Relaxed point defects in Mg2SeS (P4/mmm)

Each is one defect in a periodic cell, named by the atoms that it adds and removes. Nearby atoms may have rearranged, and its site needn't be the most stable one. Unless it was free, the lattice is the bulk crystal's, which may come from another functional.

Mg in place of one Se atom (Mg25S12Se11, charge +3, atomic moments summing to 0.3 μB), loosely relaxed in r2SCAN+rVV10:
48
Lattice="-3.7687 -7.5375 -5.3243 3.7687 -7.5375 5.3243 -7.5375 3.7687 5.3243" pbc="T T T"
S -3.389 -7.12 -2.983
Mg -5.598 -5.581 -2.7
Se -1.959 -9.22 -0.094
Se -5.613 -5.71 -0.095
Mg -7.438 -3.876 -0.066
Se -1.74 -13.072 -0.042
Mg -3.749 -11.244 -0.019
Mg -3.789 -3.783 -0.046
Se -5.701 -1.908 -0.004
Se -1.875 -1.888 0.033
Mg -0.018 -3.777 0.091
Mg -3.828 -7.485 0.153
Se -1.9 -5.636 0.236
Mg 0.104 -7.641 0.31
S -7.525 -7.63 2.431
Mg -5.676 -9.454 2.532
Mg -9.484 -5.565 2.479
S -7.364 -4.034 2.521
S -7.85 -0.339 2.497
Mg -1.921 -9.373 2.647
Mg -5.561 -5.756 2.601
Mg -2.028 -2.059 2.632
Mg -5.599 -1.98 2.595
S -3.738 -0.001 2.592
S -3.788 -11.233 2.652
S -0.142 -11.126 2.721
Mg 1.845 -9.455 2.721
S -3.822 -7.615 2.733
S -3.777 -3.856 2.684
S 0.052 -3.677 2.671
S 0.042 -7.495 2.765
Mg -1.809 -5.621 2.773
Mg -8.848 -2.443 3.3
Mg -7.876 -7.221 4.724
Se -5.714 -1.95 5.233
Se -1.864 -1.863 5.213
Mg -3.771 -0.02 5.176
Se -5.674 1.881 5.177
Mg 0.022 -7.554 5.346
Mg -3.624 -7.512 5.272
Se -5.722 -5.901 5.334
Mg -3.765 -3.768 5.286
Se -1.845 -5.635 5.353
Mg -6.289 -8.66 6.593
Mg -1.729 -5.536 7.932
S -3.769 -3.819 7.933
Mg -5.648 -1.886 7.916
Mg -3.813 -3.832 10.49

Mg in place of one Se atom (Mg25S12Se11, charge +1, atomic moments summing to 0.3 μB), loosely relaxed in r2SCAN+rVV10:
48
Lattice="-3.7687 -7.5375 -5.3243 3.7687 -7.5375 5.3243 -7.5375 3.7687 5.3243" pbc="T T T"
S -3.8 -7.546 -2.607
Mg -5.629 -5.703 -2.63
Se -1.885 -5.624 -0.051
Mg -7.634 -3.678 -0.076
Se -1.787 -13.217 0.007
Se -1.973 -9.347 0.033
Mg -0.032 -7.494 -0.026
Mg -3.792 -7.431 -0.024
Se -5.729 -5.655 0.039
Se -9.432 -5.637 0.03
Se -1.99 -1.957 0.03
Mg -3.848 -3.822 0.076
Mg -0.183 -11.042 0.32
Mg -0.168 -0.285 0.272
Mg -5.013 -9.444 2.302
Mg -9.47 -1.868 2.504
S -3.636 -11.412 2.591
S -3.664 -7.431 2.621
Mg -1.829 -5.615 2.626
S 0.026 -3.772 2.645
S -7.583 -3.749 2.64
S -7.557 0 2.626
Mg -1.766 -9.366 2.717
S 0.052 -7.528 2.676
Mg -9.362 -5.684 2.702
Mg -5.677 -5.638 2.692
S -3.805 -3.78 2.684
Mg -5.663 -1.885 2.671
Mg -1.934 -1.93 2.661
S -3.783 -0.011 2.661
S -0.011 -11.291 2.758
S -7.486 -7.563 2.821
Mg -6.442 -9.401 4.476
Mg 0.016 -3.831 5.234
Se -1.954 -9.413 5.332
Mg -3.83 -7.581 5.279
Mg -0.037 -7.523 5.341
Se -1.893 -5.65 5.317
Se -5.642 -1.888 5.344
Se -1.907 -1.894 5.251
Mg -7.551 -0.026 5.275
Mg -3.781 -0.019 5.338
Se -5.674 -5.672 5.372
Mg -3.77 -3.777 5.369
Mg -1.871 -5.669 7.979
Mg -5.593 -5.623 8.031
Mg -5.627 -1.892 7.985
S -3.698 -3.757 8.125

Mg in place of one Se atom (Mg25S12Se11, charge -1, atomic moments summing to 0.3 μB), relaxed in r2SCAN+rVV10:
48
Lattice="-3.7687 -7.5375 -5.3243 3.7687 -7.5375 5.3243 -7.5375 3.7687 5.3243" pbc="T T T"
Mg -5.627 -5.727 -2.637
S -3.824 -7.602 -2.509
Mg -7.823 -3.526 -0.196
Se -1.879 -5.611 -0.069
Se -1.812 -13.234 -0.004
Se -1.941 -9.38 0.026
Mg -3.791 -7.43 0.012
Se -5.732 -5.618 0.013
Se -1.944 -1.927 0.037
Mg -7.506 -7.574 0.082
Mg -3.846 -3.789 0.115
Mg -0.054 -11.036 0.448
Mg -0.042 -0.284 0.354
Mg -9.542 -1.842 2.345
Mg -5.031 -9.457 2.447
S -3.615 -11.462 2.535
S -3.627 -7.404 2.56
Mg -1.814 -5.609 2.611
S 0.03 -3.768 2.649
S -7.587 -3.742 2.63
S -7.562 0.009 2.633
Mg -1.774 -9.339 2.721
S -7.49 -7.571 2.717
S 0.052 -7.52 2.661
Mg -9.308 -5.711 2.687
Mg -5.71 -5.641 2.653
S -3.798 -3.764 2.693
Mg -5.697 -1.878 2.659
Mg -1.94 -1.919 2.687
S -3.79 -0.028 2.683
S -0.038 -11.229 2.876
Mg -6.436 -9.386 4.654
Mg -4.038 -7.73 5.227
Mg 0.02 -3.879 5.246
Se -1.936 -9.39 5.335
Mg -0.022 -7.51 5.345
Se -1.928 -5.697 5.28
Se -5.644 -5.571 5.316
Mg -7.574 -3.718 5.255
Se -5.65 -1.884 5.326
Se -1.867 -1.925 5.295
Mg -7.544 -0.021 5.251
Se -5.611 1.81 5.324
Mg -3.749 -3.775 5.421
Mg -1.907 -5.668 7.944
Mg -5.561 -5.597 8.017
S -3.737 -3.792 8.021
Mg -5.584 -1.905 7.99

Mg in place of one Se atom (Mg25S12Se11, charge -3, atomic moments summing to 0.4 μB), relaxed in r2SCAN+rVV10:
48
Lattice="-3.7687 -7.5375 -5.3243 3.7687 -7.5375 5.3243 -7.5375 3.7687 5.3243" pbc="T T T"
Mg -3.674 -7.823 -4.925
Mg -5.609 -5.708 -2.651
S -3.841 -7.648 -2.454
Se -1.859 -5.594 -0.071
Mg -8.047 -3.399 -0.125
Se -1.921 -9.409 0.029
Mg -7.482 -7.58 0.045
Mg -3.762 -7.432 0.032
Se -5.682 -5.627 -0.001
Se -1.887 -1.889 0.031
Mg -3.824 -3.764 0.116
Mg 0.045 -11.007 0.468
Mg -9.526 -1.877 2.15
S -3.621 -11.452 2.548
Mg -5.102 -9.445 2.528
S -3.621 -7.407 2.543
S -7.55 -7.539 2.59
S 0.039 -7.526 2.642
Mg -5.732 -5.679 2.639
Mg -1.813 -5.619 2.605
S 0.024 -3.771 2.649
Mg -1.817 -9.357 2.741
Mg -9.293 -5.705 2.671
S -7.533 -3.782 2.697
S -3.773 -3.759 2.695
Mg -5.719 -1.865 2.655
Mg -1.927 -1.914 2.689
S -7.505 0.048 2.706
S -3.766 -0.03 2.695
S -0.044 -11.191 2.905
Mg -6.481 -9.382 4.738
Mg -4.223 -7.837 5.284
Mg -0.025 -7.515 5.345
Se -1.936 -5.707 5.271
Se 1.896 -5.703 5.311
Se -5.629 -5.507 5.279
Mg 0.012 -3.897 5.274
Mg -7.568 -3.719 5.269
Se -5.656 -1.886 5.312
Se -1.852 -1.942 5.315
Mg -7.521 -0.009 5.263
Se -5.557 1.747 5.299
Se -1.904 -9.388 5.353
Mg -3.744 -3.776 5.383
Mg -1.928 -5.628 7.946
S -3.796 -3.82 7.9
Mg -5.547 -5.618 7.995
Mg -5.549 -1.913 7.984

One S vacancy (Mg48S23Se24, charge +2), relaxed in r2SCAN+rVV10:
95
Lattice="7.5375 0 -10.6487 3.7687 11.3062 -5.3243 7.5375 3.7687 10.6487" pbc="T T T"
Mg 11.309 7.535 -10.651
Se 9.457 9.46 -10.7
Mg 7.536 3.771 -10.646
Se 9.422 5.653 -10.649
Mg 11.306 11.309 -10.299
Mg 9.651 2.114 -7.988
S 7.538 3.704 -7.986
Mg 9.437 5.692 -7.989
S 7.535 7.542 -7.987
S 11.3 7.565 -8.005
Mg 5.667 9.413 -8.002
Mg 9.411 9.413 -7.97
Mg 13.196 9.404 -7.971
S 7.538 11.306 -7.987
S 15.059 11.321 -7.988
S 11.306 11.308 -7.875
Se 9.386 1.846 -5.379
Se 5.69 1.85 -5.373
Mg 3.758 3.78 -5.308
Mg 7.543 3.772 -5.325
Mg 11.323 3.777 -5.3
Se 9.432 5.639 -5.336
Se 5.654 5.653 -5.325
Se 13.196 5.662 -5.335
Mg 7.549 7.526 -5.34
Mg 11.307 7.535 -5.341
Se 9.41 9.411 -5.306
Se 13.186 9.413 -5.314
Se 5.618 9.456 -5.276
Mg 7.546 11.305 -5.321
Mg 15.059 11.298 -5.348
Se 13.201 13.188 -5.307
Se 16.996 13.228 -5.27
Mg 11.305 11.3 -5.248
Mg 1.897 1.893 -2.678
S 7.546 3.743 -2.67
S 3.773 3.765 -2.662
S 11.324 3.753 -2.66
Mg 5.668 5.619 -2.662
Mg 9.457 5.603 -2.663
Mg 13.186 5.67 -2.678
S 7.61 7.466 -2.662
S 11.32 7.511 -2.652
S 3.769 7.602 -2.663
Mg 5.879 9.192 -2.662
Mg 9.449 9.413 -2.657
Mg 13.159 9.368 -2.655
S 15.003 11.234 -2.656
S 7.454 11.304 -2.669
Mg 16.732 12.961 -2.661
Mg 9.456 13.192 -2.664
Mg 13.157 13.188 -2.661
Mg 5.64 1.892 -2.646
Mg 9.438 1.905 -2.646
S 15.082 7.51 -2.644
S 11.284 11.299 -2.646
Se 5.614 9.465 -0.054
Se 5.647 1.89 0.014
Mg 3.782 3.78 -0.008
Mg 7.543 3.768 -0.013
Mg 11.305 3.764 0.018
Se 9.439 5.649 0.007
Se 5.665 5.666 -0.014
Mg 7.549 7.534 0.031
Mg 11.296 7.541 -0.03
Se 9.406 9.426 -0.007
Se 13.18 9.41 0.014
Mg 7.54 11.31 -0.018
Mg 11.302 11.307 0.013
Mg 15.063 11.295 0.008
Se 9.413 13.194 -0.018
Se 13.198 13.185 -0.014
Se 1.85 1.846 0.052
Se 13.231 5.609 0.054
S 7.561 3.776 2.646
Mg 9.407 13.169 2.646
S 3.842 3.841 2.656
S 11.391 3.771 2.669
Mg 5.686 5.707 2.655
Mg 9.397 5.661 2.657
Mg 12.965 5.883 2.662
S 7.524 7.564 2.652
S 11.235 7.609 2.662
Mg 9.388 9.472 2.663
Mg 13.177 9.456 2.662
S 11.299 11.332 2.67
Mg 7.54 3.774 5.248
Mg 11.299 3.77 5.321
Se 9.435 5.664 5.306
Mg 7.538 7.54 5.341
Se 9.413 9.436 5.336
Mg 11.302 11.303 5.325
S 7.538 3.767 7.875
Mg 9.408 9.383 7.989
Mg 7.539 3.766 10.299

Se in place of one Mg atom (Mg47S24Se25, charge +2), relaxed in r2SCAN+rVV10:
96
Lattice="7.5375 0 -10.6487 3.7687 11.3062 -5.3243 7.5375 3.7687 10.6487" pbc="T T T"
Se 11.306 11.306 -15.968
S 11.303 11.305 -13.437
Mg 11.312 7.543 -10.651
Se 9.433 9.431 -10.65
Se 9.427 5.644 -10.65
Mg 7.538 7.541 -10.649
Mg 11.302 11.306 -10.426
Mg 9.453 1.922 -7.966
S 7.535 3.765 -7.991
Mg 9.428 5.645 -7.987
Mg 5.653 5.653 -7.986
S 7.535 7.54 -7.97
S 11.3 7.532 -7.989
Mg 5.68 9.395 -8.008
Mg 9.417 9.417 -7.975
Mg 13.192 9.399 -7.975
S 7.529 11.305 -7.981
S 15.072 11.315 -7.962
S 11.307 11.305 -7.918
Mg 3.768 0 -5.324
Se 5.667 1.875 -5.326
Se 9.404 1.865 -5.326
Mg 3.768 3.765 -5.322
Mg 7.541 3.765 -5.328
Mg 11.314 3.75 -5.315
Se 9.45 5.621 -5.324
Se 13.204 5.627 -5.327
Se 5.66 5.662 -5.32
Mg 3.771 7.496 -5.323
Mg 7.611 7.46 -5.318
Mg 11.299 7.514 -5.332
Se 9.404 9.404 -5.32
Se 13.155 9.388 -5.315
Se 5.619 9.456 -5.323
Mg 14.994 11.228 -5.327
Mg 7.578 11.307 -5.329
Mg 11.295 11.302 -5.282
Se 13.203 13.178 -5.321
Se 17.003 13.218 -5.321
Mg 1.905 1.908 -2.686
Mg 5.645 1.885 -2.653
Mg 9.429 1.901 -2.651
S 7.536 3.768 -2.663
S 11.321 3.763 -2.65
Mg 9.427 5.64 -2.66
Mg 1.884 5.652 -2.661
Mg 5.658 5.662 -2.662
Mg 13.163 5.683 -2.688
S 3.77 7.541 -2.667
S 7.539 7.545 -2.68
S 15.073 7.534 -2.656
Mg 9.417 9.434 -2.662
Mg 13.185 9.411 -2.661
S 7.521 11.312 -2.673
S 11.307 11.306 -2.659
S 15.079 11.313 -2.679
Mg 9.415 13.175 -2.671
Mg 13.197 13.191 -2.669
S 3.764 3.761 -2.643
S 11.304 7.528 -2.642
Mg 5.683 9.388 -2.636
Mg 16.935 13.163 -2.638
Se 1.84 1.856 -0.003
Se 5.639 1.897 -0.001
Mg 3.849 3.847 0.004
Mg 7.548 3.772 -0.037
Mg 11.265 3.767 0.006
Se 13.224 5.619 -0.001
Se 5.689 5.686 -0.007
Se 9.439 5.67 -0.002
Mg 7.544 7.561 0.01
Mg 11.231 7.615 -0.005
Mg 15.072 7.579 -0.001
Se 5.637 9.45 0.003
Se 13.183 9.413 -0.002
Se 9.393 9.453 0.001
Mg 7.528 11.325 -0.008
Mg 11.302 11.309 0.005
Se 9.437 13.209 0.002
Se 13.178 13.198 0.002
S 3.771 3.761 2.639
S 7.536 3.77 2.601
S 11.307 7.536 2.648
Mg 9.393 13.156 2.642
S 11.315 3.77 2.658
Mg 5.652 5.675 2.653
Mg 9.425 5.657 2.653
Mg 13.16 5.683 2.684
S 7.543 7.544 2.666
Mg 9.414 9.43 2.665
S 11.307 11.309 2.667
Mg 7.54 3.769 5.117
Se 9.411 5.645 5.326
Mg 7.531 7.532 5.329
Se 9.416 9.432 5.327
S 7.54 3.77 8.102

One Mg vacancy (Mg47S24Se24, charge -2), relaxed in r2SCAN+rVV10:
95
Lattice="7.5375 0 -10.6487 3.7687 11.3062 -5.3243 7.5375 3.7687 10.6487" pbc="T T T"
Mg 9.48 9.48 -13.354
S 11.306 11.305 -13.151
Mg 11.295 7.538 -10.654
Mg 7.537 3.695 -10.648
Se 9.409 5.654 -10.649
Mg 7.537 7.537 -10.649
Se 9.411 9.415 -10.646
Mg 11.309 11.307 -10.641
Mg 5.71 1.829 -8.029
Mg 9.36 1.825 -8.028
S 7.536 3.775 -7.975
Mg 5.653 5.654 -7.986
Mg 9.41 5.651 -7.989
S 7.537 7.532 -7.996
S 11.304 7.543 -7.989
Mg 9.401 9.415 -7.99
Mg 13.201 9.431 -7.992
S 7.544 11.308 -7.998
S 11.305 11.311 -7.991
S 15.075 11.3 -8.007
Mg 13.207 13.191 -7.99
Mg 3.768 0.001 -5.324
Se 5.642 1.893 -5.321
Se 9.432 1.904 -5.321
Mg 3.768 3.77 -5.324
Mg 7.528 3.771 -5.331
Mg 11.308 3.777 -5.322
Se 5.639 5.654 -5.327
Se 9.404 5.67 -5.325
Se 13.176 5.677 -5.325
Mg 3.768 7.613 -5.325
Mg 7.497 7.578 -5.326
Mg 11.303 7.555 -5.319
Se 5.667 9.407 -5.324
Se 9.428 9.444 -5.328
Se 13.211 9.439 -5.327
Mg 7.457 11.306 -5.325
Mg 11.315 11.314 -5.322
Mg 15.119 11.348 -5.324
Se 13.187 13.208 -5.326
Se 16.946 13.177 -5.326
Mg 5.633 1.896 -2.664
S 3.769 3.778 -2.67
S 7.536 3.769 -2.664
S 11.296 3.776 -2.671
Mg 1.884 5.654 -2.662
Mg 5.646 5.655 -2.667
Mg 9.426 5.667 -2.66
S 11.303 7.548 -2.68
S 15.073 7.546 -2.674
Mg 9.416 9.409 -2.664
Mg 13.197 9.421 -2.657
Mg 5.593 9.481 -2.707
S 7.546 11.301 -2.653
S 11.306 11.307 -2.66
S 15.074 11.298 -2.654
Mg 13.209 13.18 -2.66
Mg 13.249 5.595 -2.617
S 3.77 7.53 -2.649
S 7.54 7.528 -2.644
Se 1.897 1.899 0.002
Se 5.655 1.868 0.002
Mg 3.724 3.728 0.001
Mg 7.527 3.762 -0.002
Mg 11.385 3.77 0.002
Se 5.632 5.637 0.003
Se 9.414 5.632 0.004
Se 13.176 5.67 0
Mg 7.54 7.522 -0.005
Mg 11.346 7.498 0.003
Se 5.666 9.399 0.001
Se 9.439 9.406 0.001
Se 13.203 9.422 0.002
Mg 7.535 11.299 -0.001
Mg 11.315 11.306 0.007
Se 9.41 13.172 -0.002
Se 13.201 13.184 -0.002
Mg 5.635 1.885 2.666
S 3.768 3.776 2.684
S 7.538 3.766 2.668
S 11.298 3.768 2.674
Mg 5.641 5.646 2.668
Mg 9.441 5.661 2.666
S 7.538 7.533 2.665
S 11.305 7.544 2.672
Mg 9.432 9.425 2.665
S 11.306 11.301 2.651
Mg 13.132 13.248 2.705
Mg 9.482 13.251 2.704
Mg 7.534 3.769 5.317
Se 9.431 5.661 5.323
Mg 7.548 7.538 5.331
Se 9.433 9.422 5.325
S 7.537 3.771 7.826
Mg 9.362 5.596 8.031
